Relaxed structures: GaAs/In0.1875Al0.1875Ga0.625As on GaAs(001)

Each layer is strained to the substrate's lattice, and an alloy is one quasirandom cell.

A superlattice of the two layers (Al4As48Ga39In5), relaxed in r2SCAN:
96
Lattice="7.9917 0 0 0 7.9917 0 0 0 34.3945" pbc="T T T"
Ga 4.017 4.014 0.73
Ga 7.971 4.016 0.687
Ga 4.016 7.966 0.688
Ga 7.971 7.97 0.686
As 1.989 3.998 2.095
As 6.004 4.018 2.138
As 1.997 7.987 2.081
As 5.994 7.967 2.123
Ga 1.995 1.995 3.502
Ga 5.997 1.994 3.513
Ga 1.995 5.996 3.51
Ga 5.996 5.996 3.557
As 0.003 1.995 4.926
As 3.993 1.997 4.922
As 0.011 5.996 4.943
As 3.985 5.995 4.938
Ga 0.004 0.003 6.345
Ga 3.993 0.003 6.344
Ga 0.004 3.993 6.344
Ga 3.993 3.993 6.343
As 1.997 0.003 7.756
As 5.996 0.001 7.751
As 1.998 3.994 7.759
As 5.995 3.995 7.754
Ga 1.997 1.996 9.167
Ga 5.997 1.996 9.166
Ga 1.997 5.997 9.166
Ga 5.997 5.997 9.166
As 0.003 1.998 10.581
As 3.995 1.99 10.569
As 0.002 5.995 10.585
As 3.996 6.003 10.573
Ga 0.004 0.004 11.998
Ga 3.993 0.004 11.997
Ga 0.004 3.994 11.997
Ga 3.994 3.993 11.961
As 1.998 0.003 13.424
As 5.995 0.01 13.405
As 2.021 3.994 13.395
As 5.974 3.988 13.377
Ga 2.017 2.012 14.831
Ga 5.98 2.012 14.819
Ga 2.017 5.982 14.822
Ga 5.98 5.982 14.779
As 7.988 2.085 16.202
As 7.971 5.909 16.165
As 4.023 6.005 16.238
As 4.005 1.988 16.275
Ga 4.013 4.012 17.653
Ga 7.962 4.014 17.683
Ga 4.027 7.976 17.703
In 7.969 7.977 17.708
As 2.01 4.094 19.033
As 5.965 3.999 19.135
As 2.099 7.892 19.165
As 5.903 0.004 19.265
In 2.031 2.038 20.6
Ga 5.946 2.04 20.624
Al 2.034 5.952 20.603
Ga 5.953 5.958 20.623
As 0.005 5.897 21.971
As 7.898 2.091 22.058
As 3.988 5.976 22.094
As 4.076 2.004 22.177
Ga 4.008 4.008 23.542
Ga 7.972 4.014 23.528
In 7.984 7.968 23.533
Ga 4.018 7.97 23.553
As 2.006 3.997 24.941
As 5.979 4.012 24.964
As 2.095 7.99 25.055
As 5.911 7.982 25.075
Al 2.029 2.033 26.409
Ga 5.956 2.037 26.42
Al 2.032 5.959 26.409
Ga 5.958 5.96 26.421
As 7.991 2.09 27.771
As 7.984 5.903 27.752
As 3.992 2.018 27.892
As 4.005 5.972 27.873
Ga 4.011 4.007 29.32
Ga 7.964 4.009 29.274
Ga 4.024 7.978 29.29
In 7.972 7.982 29.282
As 1.981 4.087 30.668
As 2.097 7.895 30.749
As 5.907 0.005 30.839
As 5.998 3.996 30.76
In 2.01 2.018 32.214
Ga 5.976 2.018 32.225
Al 2.012 5.971 32.207
Ga 5.978 5.978 32.218
As 0.001 5.994 33.621
As 4.085 2.016 33.746
As 7.899 1.997 33.713
As 3.992 5.966 33.653
